Relaxed point defects in Mg3HgTe4 (P-43m)

Each is one defect in a periodic cell, named by the atoms that it adds and removes. Nearby atoms may have rearranged, and its site needn't be the most stable one. Unless it was free, the lattice is the bulk crystal's, which may come from another functional.

One interstitial Cd atom (CdHg6Mg18Te24, charge +2), relaxed in r2SCAN+rVV10:
49
Lattice="6.459 -6.459 6.459 6.459 -6.459 -6.459 6.459 12.9179 0" pbc="T T T"
Te 8.056 -4.893 -4.902
Te 8.114 1.658 -4.819
Te 11.286 4.79 -4.8
Cd 9.712 -3.247 -3.262
Mg 9.702 6.458 -3.253
Mg 9.689 -6.545 -3.23
Mg 6.389 -3.269 -3.235
Mg 9.724 0.061 -3.235
Mg 12.935 3.211 -3.229
Te 1.701 -1.701 -1.678
Te 4.833 1.622 -1.692
Te 8.154 4.745 -1.689
Te 11.358 -4.894 -1.604
Te 8.049 -1.597 -1.614
Te 14.6 -1.642 -1.637
Te 11.314 1.628 -1.64
Te 14.564 4.788 -1.645
Te 11.279 8.058 -1.635
Hg 6.763 6.699 -0.314
Mg 3.255 3.215 -0.082
Mg 9.699 -3.247 0.05
Mg 16.162 -3.228 0.003
Hg 12.959 -0.009 -0.026
Mg 9.759 3.227 -0.006
Mg 16.115 3.193 -0.005
Hg 12.916 6.409 -0.028
Mg 9.719 9.65 0.001
Hg 13.157 -6.726 0.225
Hg 6.275 0.207 0.219
Te 11.234 -8.134 1.637
Te 8.095 -4.854 1.605
Te 4.836 -1.689 1.646
Te 11.304 -1.638 1.605
Te 8.173 1.645 1.641
Te 14.563 1.609 1.637
Te 11.303 4.815 1.641
Te 4.904 4.866 1.561
Te 8.127 8.096 1.656
Mg 9.67 -6.453 3.202
Mg 6.499 -3.277 3.202
Mg 12.903 -3.219 3.196
Mg 9.74 -0.029 3.202
Mg 6.558 3.233 3.231
Mg 12.932 3.208 3.188
Mg 9.709 6.431 3.21
Te 4.806 -4.791 4.783
Te 8.129 -1.661 4.758
Te 11.259 1.653 4.793
Hg 12.672 6.171 6.149

One interstitial Cd atom (CdHg12Mg36Te48), relaxed in r2SCAN+rVV10:
97
Lattice="6.459 12.9179 6.459 6.459 6.459 -12.9179 -6.459 12.9179 -6.459" pbc="T T T"
Te 1.547 20.892 -17.811
Mg 3.24 12.903 -16.13
Mg -0.001 16.148 -16.121
Mg 3.234 19.325 -16.124
Cd 3.232 22.649 -16.138
Mg 3.228 25.814 -16.133
Te 4.807 27.472 -14.559
Te 4.81 14.567 -14.546
Te 1.626 17.74 -14.523
Te 4.917 20.896 -14.445
Mg 3.233 9.686 -12.897
Hg 0.017 12.927 -12.916
Hg 6.453 12.949 -12.891
Mg -3.228 16.139 -12.9
Mg 3.22 16.14 -12.896
Hg -0.019 19.386 -12.873
Mg 3.246 22.615 -12.892
Hg 6.472 25.875 -12.894
Hg 6.575 19.184 -12.781
Te 4.826 11.28 -11.259
Te 1.649 14.542 -11.266
Te -1.642 17.725 -11.253
Te 1.653 21.034 -11.273
Te 8.118 21.034 -11.255
Te 4.828 24.211 -11.271
Te 8.112 14.56 -11.246
Te 4.795 17.679 -11.212
Te 8.113 27.489 -11.244
Mg 3.224 6.456 -9.665
Mg -0.007 9.687 -9.67
Mg 6.444 9.688 -9.667
Mg -3.22 12.913 -9.684
Mg 3.231 12.914 -9.66
Mg 0.012 16.133 -9.685
Mg 3.269 19.408 -9.697
Mg 9.69 19.381 -9.682
Mg 0.024 22.642 -9.686
Mg 6.475 22.617 -9.684
Mg 3.232 25.85 -9.678
Mg 6.452 16.115 -9.622
Te 1.724 17.707 -8.18
Te 4.815 8.104 -8.078
Te 1.645 11.264 -8.08
Te -1.638 14.557 -8.084
Te 4.752 14.588 -8.065
Te 8.101 17.741 -8.087
Te 4.835 21.041 -8.093
Te 11.261 21.029 -8.1
Te 1.656 24.214 -8.084
Te 8.113 24.191 -8.088
Te 4.822 27.478 -8.084
Te 7.973 11.384 -7.952
Hg 12.812 19.203 -6.557
Hg 0.144 19.454 -6.615
Mg -3.229 16.145 -6.457
Hg -0.002 6.472 -6.442
Mg -3.222 9.685 -6.443
Mg 3.215 9.678 -6.424
Hg 0.025 12.925 -6.448
Mg 9.653 16.121 -6.448
Mg 3.218 16.189 -6.424
Hg 6.466 19.392 -6.449
Mg 3.264 22.642 -6.449
Hg 6.306 13.001 -6.286
Te -1.51 17.846 -4.936
Te 1.634 8.083 -4.792
Te -1.625 11.277 -4.813
Te 1.635 14.577 -4.793
Te 11.225 17.683 -4.779
Te 4.826 17.759 -4.796
Te 8.106 21.021 -4.792
Te 1.7 21.055 -4.825
Te 4.845 24.213 -4.805
Te 4.735 11.249 -4.723
Te 8.092 14.602 -4.745
Mg 0.004 22.573 -3.259
Mg 0.002 3.228 -3.212
Mg 3.23 6.449 -3.206
Mg 0.005 9.679 -3.216
Mg 3.209 12.946 -3.178
Mg 0.01 16.157 -3.201
Mg 6.458 16.187 -3.186
Mg 3.227 19.393 -3.223
Te 4.828 8.136 -1.699
Te 1.668 24.137 -1.682
Te 1.632 4.821 -1.606
Te 1.688 11.224 -1.647
Te 4.817 14.579 -1.618
Te 8.108 17.749 -1.601
Te 1.636 17.753 -1.624
Te 4.815 21.02 -1.624
Mg 3.274 9.656 0.01
Hg 6.459 12.925 0.01
Mg 3.229 16.16 0.02
Te 4.824 11.278 1.649
Te 8.102 14.557 1.663
Te 4.824 17.736 1.658

One interstitial Cd atom (CdHg12Mg36Te48, charge +1, atomic moments summing to 0.6 μB), relaxed in r2SCAN+rVV10:
97
Lattice="6.459 12.9179 6.459 6.459 6.459 -12.9179 -6.459 12.9179 -6.459" pbc="T T T"
Mg 3.25 12.9 -16.125
Mg 0.01 16.135 -16.125
Mg 3.222 19.302 -16.134
Te 4.828 14.549 -14.539
Te 1.626 17.731 -14.525
Mg 3.209 9.691 -12.896
Hg 0.008 12.927 -12.922
Hg 6.462 12.921 -12.881
Mg 3.228 16.125 -12.916
Hg -0.018 19.374 -12.887
Mg 3.237 22.61 -12.862
Hg 6.49 25.871 -12.879
Te 4.808 11.281 -11.267
Te 1.648 14.548 -11.275
Te 8.108 14.577 -11.265
Te -1.646 17.724 -11.267
Te 1.641 21.015 -11.267
Te 4.834 24.209 -11.277
Te 4.792 17.707 -11.249
Te 8.129 27.486 -11.241
Mg 3.213 6.462 -9.67
Mg -0.003 9.701 -9.668
Mg 6.399 9.673 -9.682
Mg -3.213 12.918 -9.706
Mg 3.208 12.905 -9.672
Mg 0.003 16.133 -9.707
Mg 6.469 16.154 -9.66
Mg 3.251 19.392 -9.687
Mg 0.021 22.626 -9.686
Mg 6.458 22.619 -9.674
Mg 3.24 25.826 -9.671
Te 4.807 8.092 -8.075
Te 1.63 11.286 -8.072
Te -1.626 14.547 -8.104
Te 4.779 14.589 -8.12
Te 1.688 17.698 -8.15
Te 8.105 17.752 -8.091
Te 4.823 21.026 -8.097
Te 11.252 21.055 -8.117
Te 1.65 24.196 -8.088
Te 8.105 24.192 -8.094
Te 4.818 27.478 -8.096
Te 8.029 11.346 -8.029
Hg 0.18 19.536 -6.653
Hg 0.001 6.467 -6.457
Mg -3.228 16.142 -6.525
Mg 9.676 16.149 -6.461
Hg 6.468 19.403 -6.45
Mg 3.257 22.627 -6.451
Mg 3.229 29.057 -6.456
Mg -3.209 9.675 -6.437
Mg 3.204 9.683 -6.45
Hg 0.008 12.935 -6.428
Mg 3.243 16.169 -6.439
Hg 6.297 13.072 -6.294
Te -4.89 14.468 -4.89
Te -1.552 17.818 -4.908
Te 1.637 8.091 -4.808
Te 4.783 11.245 -4.784
Te -1.619 11.272 -4.809
Te 1.663 14.567 -4.805
Te 8.13 14.585 -4.777
Te 4.838 17.746 -4.814
Te 11.252 17.707 -4.779
Te 1.687 21.041 -4.8
Te 8.097 21.024 -4.792
Te 4.84 24.203 -4.817
Cd -3.225 16.163 -3.258
Mg 0.002 22.599 -3.251
Mg 0.011 3.234 -3.243
Mg 3.22 6.443 -3.237
Mg -0.002 9.661 -3.22
Mg 3.244 12.928 -3.213
Mg 0.068 16.171 -3.218
Mg 6.471 16.169 -3.211
Mg 3.254 19.374 -3.223
Te 4.794 8.132 -1.692
Te 1.681 11.241 -1.673
Te 1.686 24.153 -1.672
Te 1.625 4.827 -1.632
Te -1.566 14.491 -1.577
Te 4.828 14.567 -1.642
Te 8.105 17.74 -1.62
Te 1.653 17.763 -1.617
Te -1.62 21.031 -1.623
Te 4.82 21.024 -1.634
Mg 3.259 9.687 0.013
Hg 6.469 12.929 -0.005
Mg 3.253 16.159 -0.004
Hg 0.176 12.73 0.163
Te 4.829 11.289 1.644
Te 8.106 14.555 1.65
Te 4.826 17.739 1.645
Te 1.663 14.597 1.657
Mg 3.251 6.512 3.238
Mg 3.228 12.92 3.225
Hg 6.278 12.711 6.262
